Relaxed surfaces of Al4PbO8 (C2/m)

Miller indices refer to the conventional cell with roughly a = 11.6 Å, b = 3.0 Å, c = 9.5 Å, beta = 122.5°. A slab's termination, or an adsorbate's site, needn't be the most stable one. Unless it was free, the lattice is the bulk crystal's, which may come from another functional.

A (20-1) slab (8 Al, 16 O and 2 Pb atoms), relaxed in r2SCAN with the first 12 atoms held:
26
Lattice="3.0409 0 0 1.5205 8.058 0 0 0 26.2826" pbc="T T F"
O 3.041 2.953 10.945
Al 1.52 4.042 11.142
O 3.041 5.408 11.225
O 1.52 0.305 11.63
Al 3.041 6.777 12.405
O 1.52 3.814 12.997
O 1.52 6.615 13.285
Al 3.041 3.652 13.878
O 3.041 2.065 14.652
O 3.041 5.02 15.057
Al 1.52 6.386 15.14
O 3.041 7.475 15.337
O 3.041 3.461 7.264
Al 1.52 3.239 7.972
O 1.52 1.621 8.846
O 1.52 4.592 9.284
Al 3.041 5.841 9.435
O 1.52 6.968 9.357
Pb 3.041 0.96 10.175
Pb 1.52 1.41 16.107
Al 3.041 4.587 16.848
O 1.52 3.46 16.926
O 1.52 5.836 16.999
O 3.041 0.749 17.437
Al 1.52 7.189 18.311
O 3.041 6.967 19.019

A (001) slab (8 Al, 16 O and 2 Pb atoms), relaxed in r2SCAN:
26
Lattice="3.0409 0 0 -1.5205 5.8068 0 0 0 29.783" pbc="T T F"
O 1.52 0.198 7.375
O 1.52 3.438 7.798
Al 0 4.436 8.033
Al 1.52 1.654 8.285
O 0 1.611 9.232
O 0 4.745 9.867
Pb 0 0.081 10.85
O 1.52 1.326 11.691
O 1.52 4.942 12.775
Al 1.52 1.979 13.317
O 0 2.845 13.529
Al 0 4.68 13.858
O 1.52 0.673 14.557
O 1.52 4.476 15.226
Al 0 0.469 15.925
O 0 2.304 16.254
Al 1.52 3.17 16.466
O 1.52 0.207 17.008
O 1.52 3.823 18.092
Pb 0 5.068 18.933
O 0 0.404 19.916
O 0 3.538 20.551
Al 1.52 3.495 21.498
Al 0 0.713 21.75
O 1.52 1.711 21.985
O 1.52 4.951 22.408

A (100) slab (12 Al, 24 O and 3 Pb atoms), relaxed in r2SCAN:
39
Lattice="3.0409 0 0 0 9.54 0 0 0 28.7972" pbc="T T F"
O 1.52 8.648 7.934
Al 0 8.053 8.42
O 0 6.319 8.614
O 0 1.234 8.657
O 1.52 4.044 8.999
Al 1.52 0.434 9.416
Al 1.52 5.738 9.363
Pb 0 2.884 9.99
O 0 8.772 10.095
O 1.52 1.646 10.829
O 1.52 6.636 10.926
O 0 4.508 11.345
Al 0 7.806 11.698
Al 1.52 5.253 12.211
O 1.52 8.557 12.522
O 0 6.265 13.019
O 1.52 3.874 13.453
O 0 1.474 13.719
Al 0 3.196 14.034
Pb 1.52 0.138 14.399
Al 0 6.62 14.764
O 0 8.341 15.078
O 1.52 5.941 15.344
O 0 3.55 15.778
O 1.52 1.259 16.275
Al 1.52 4.563 16.587
Al 0 2.009 17.099
O 0 5.308 17.452
O 1.52 3.179 17.872
O 1.52 8.17 17.968
O 0 1.044 18.703
Pb 0 6.931 18.808
Al 1.52 4.077 19.434
Al 1.52 9.381 19.382
O 1.52 5.771 19.798
O 0 8.582 20.14
O 0 3.496 20.183
Al 0 1.763 20.377
O 1.52 1.167 20.863
